Relaxed crystal structures

Sr2MgCoO6 (Fm-3m), relaxed in r2SCAN:
{"group": "Fm-3m", "cell": {"a": 7.698}, "sites": [["Sr", "8c", 0.25, 0.25, 0.25], ["Mg", "4a", 0, 0, 0], ["Co", "4b", 0.5, 0.5, 0.5], ["O", "24e", 0.2625, 0, 0]]}
